Relaxed structures from a DFT study of these cases:
- a 2-atom Nb cluster on Si(111), with one H on each top Si atom
- a single Nb adatom on Si(111), with one H on each top Si atom
- a 3-atom Nb cluster on Si(111), with one H on each top Si atom

They can include metastable forms and reference structures, such as a clean host or a free molecule. Learned potentials proposed many of the starting structures, and made any amorphous part.

A slab (H18Nb3Si54, net moment 0.5 μB), relaxed in r2SCAN+rVV10 with the first 27 atoms held:
75
Lattice="11.531 0 0 -5.7655 9.9861 0 0 0 28.5" pbc="T T F"
H 1.922 1.11 2
H 5.766 1.11 2
H 9.609 1.11 2
H 0 4.438 2
H 3.844 4.438 2
H 7.687 4.438 2
H -1.922 7.767 2
H 1.922 7.767 2
H 5.766 7.767 2
Si 1.922 1.11 3.496
Si 5.766 1.11 3.496
Si 9.609 1.11 3.496
Si 0 4.438 3.496
Si 3.844 4.438 3.496
Si 7.687 4.438 3.496
Si -1.922 7.767 3.496
Si 1.922 7.767 3.496
Si 5.766 7.767 3.496
Si 0 0 4.28
Si 3.844 0 4.28
Si 7.687 0 4.28
Si -1.922 3.329 4.28
Si 1.922 3.329 4.28
Si 5.766 3.329 4.28
Si -3.844 6.657 4.28
Si 0 6.657 4.28
Si 3.844 6.657 4.28
Si 0.013 0.008 6.629
Si 3.831 0.008 6.629
Si 7.688 0 6.621
Si -1.908 3.336 6.629
Si 1.922 3.328 6.62
Si 5.752 3.336 6.629
Si 0.001 6.642 6.629
Si 3.843 6.642 6.629
Si -3.843 6.657 6.641
Si 0.008 2.223 7.416
Si 3.837 2.223 7.416
Si 7.688 2.227 7.365
Si -1.924 5.549 7.439
Si 1.922 5.539 7.416
Si 5.769 5.549 7.439
Si -3.843 8.873 7.439
Si -0.006 8.872 7.365
Si 3.851 8.872 7.364
Si 7.688 2.195 9.701
Si 0.022 8.888 9.701
Si 3.824 8.888 9.701
Si 0.006 2.222 9.764
Si 3.84 2.221 9.765
Si -1.914 5.543 9.804
Si 1.923 5.541 9.765
Si 5.759 5.543 9.804
Si -3.843 8.885 9.804
Si 1.923 1.123 10.547
Si 5.747 1.12 10.533
Si 9.63 1.121 10.532
Si 0.013 4.431 10.547
Si 3.832 4.431 10.547
Si 7.688 4.405 10.525
Si 1.923 7.744 10.533
Si -1.893 7.783 10.525
Si 5.738 7.783 10.525
H 1.922 1.134 12.042
H 7.688 4.293 12.035
H 0.023 4.425 12.043
H 3.823 4.426 12.043
H -1.795 7.839 12.035
H 5.641 7.839 12.035
Nb 7.689 1.418 12.345
Nb 0.695 9.276 12.345
Nb 3.152 9.276 12.344
H 6.293 0.806 13.594
H 9.087 0.806 13.592
H 1.924 8.373 13.593

A slab (H18Nb3Si54), relaxed in PBEsol with the first 27 atoms held:
75
Lattice="11.531 0 0 -5.7655 9.9861 0 0 0 28.5" pbc="T T F"
H 1.922 1.11 2
H 5.766 1.11 2
H 9.609 1.11 2
H 0 4.438 2
H 3.844 4.438 2
H 7.687 4.438 2
H -1.922 7.767 2
H 1.922 7.767 2
H 5.766 7.767 2
Si 1.922 1.11 3.496
Si 5.766 1.11 3.496
Si 9.609 1.11 3.496
Si 0 4.438 3.496
Si 3.844 4.438 3.496
Si 7.687 4.438 3.496
Si -1.922 7.767 3.496
Si 1.922 7.767 3.496
Si 5.766 7.767 3.496
Si 0 0 4.28
Si 3.844 0 4.28
Si 7.687 0 4.28
Si -1.922 3.329 4.28
Si 1.922 3.329 4.28
Si 5.766 3.329 4.28
Si -3.844 6.657 4.28
Si 0 6.657 4.28
Si 3.844 6.657 4.28
Si 0.022 0.011 6.627
Si 3.821 0.011 6.627
Si 7.687 0 6.613
Si -1.901 3.342 6.627
Si 1.922 3.329 6.608
Si 5.745 3.342 6.627
Si -0.002 6.633 6.627
Si 3.845 6.632 6.627
Si -3.844 6.657 6.642
Si 7.687 2.226 7.328
Si -0.006 8.873 7.328
Si 3.85 8.873 7.328
Si 0.011 2.226 7.391
Si 3.832 2.226 7.391
Si 1.922 5.535 7.391
Si -1.929 5.552 7.447
Si 5.772 5.552 7.447
Si -3.844 8.869 7.447
Si 0.027 2.235 9.728
Si 3.816 2.235 9.728
Si 7.688 2.208 9.651
Si 1.922 5.516 9.729
Si 0.01 8.882 9.652
Si 3.833 8.882 9.651
Si -1.914 5.544 9.816
Si 5.758 5.544 9.816
Si -3.844 8.886 9.816
Si 1.922 1.129 10.533
Si 5.719 1.137 10.478
Si 9.656 1.137 10.478
Si 0.016 4.429 10.533
Si 3.827 4.429 10.533
Si 7.687 4.394 10.528
Si 1.922 7.713 10.479
Si -1.883 7.79 10.528
Si 5.726 7.79 10.528
H 1.922 1.165 12.039
H 7.687 4.205 12.048
H 0.048 4.411 12.039
H 3.795 4.411 12.039
H -1.719 7.884 12.048
H 5.562 7.884 12.048
Nb 7.688 1.434 12.194
Nb 0.681 9.271 12.195
Nb 3.163 9.271 12.194
H 6.324 0.788 13.448
H 9.051 0.788 13.447
H 1.922 8.417 13.45

A slab (H18Nb3Si54, net moment 0.5 μB), relaxed in rev-vdW-DF2 with the first 27 atoms held:
75
Lattice="11.531 0 0 -5.7655 9.9861 0 0 0 28.5" pbc="T T F"
H 1.922 1.11 2
H 5.766 1.11 2
H 9.609 1.11 2
H 0 4.438 2
H 3.844 4.438 2
H 7.687 4.438 2
H -1.922 7.767 2
H 1.922 7.767 2
H 5.766 7.767 2
Si 1.922 1.11 3.496
Si 5.766 1.11 3.496
Si 9.609 1.11 3.496
Si 0 4.438 3.496
Si 3.844 4.438 3.496
Si 7.687 4.438 3.496
Si -1.922 7.767 3.496
Si 1.922 7.767 3.496
Si 5.766 7.767 3.496
Si 0 0 4.28
Si 3.844 0 4.28
Si 7.687 0 4.28
Si -1.922 3.329 4.28
Si 1.922 3.329 4.28
Si 5.766 3.329 4.28
Si -3.844 6.657 4.28
Si 0 6.657 4.28
Si 3.844 6.657 4.28
Si 0.014 0.009 6.638
Si 3.83 0.009 6.638
Si 7.687 0 6.63
Si -1.907 3.336 6.638
Si 1.922 3.329 6.629
Si 5.751 3.336 6.638
Si 0.001 6.641 6.638
Si 3.843 6.641 6.638
Si -3.844 6.657 6.649
Si 0.008 2.224 7.433
Si 3.836 2.224 7.434
Si 7.687 2.228 7.38
Si 1.922 5.539 7.433
Si -0.007 8.872 7.381
Si 3.851 8.872 7.38
Si -1.925 5.55 7.457
Si 5.768 5.55 7.457
Si -3.844 8.873 7.457
Si 7.687 2.187 9.726
Si 0.028 8.893 9.726
Si 3.815 8.893 9.726
Si 0.006 2.223 9.79
Si 3.838 2.223 9.79
Si -1.915 5.544 9.83
Si 1.922 5.541 9.79
Si 5.758 5.544 9.83
Si -3.844 8.885 9.83
Si 1.922 1.123 10.581
Si 5.743 1.123 10.576
Si 9.631 1.123 10.575
Si 0.011 4.432 10.582
Si 3.832 4.432 10.582
Si 7.687 4.4 10.556
Si 1.922 7.741 10.576
Si -1.889 7.786 10.556
Si 5.733 7.786 10.556
H 1.921 1.134 12.087
H 7.687 4.293 12.077
H 0.022 4.426 12.087
H 3.822 4.426 12.087
H -1.796 7.84 12.077
H 5.639 7.84 12.077
Nb 7.688 1.423 12.393
Nb 0.69 9.275 12.393
Nb 3.155 9.275 12.393
H 6.277 0.815 13.635
H 9.099 0.814 13.634
H 1.923 8.357 13.634
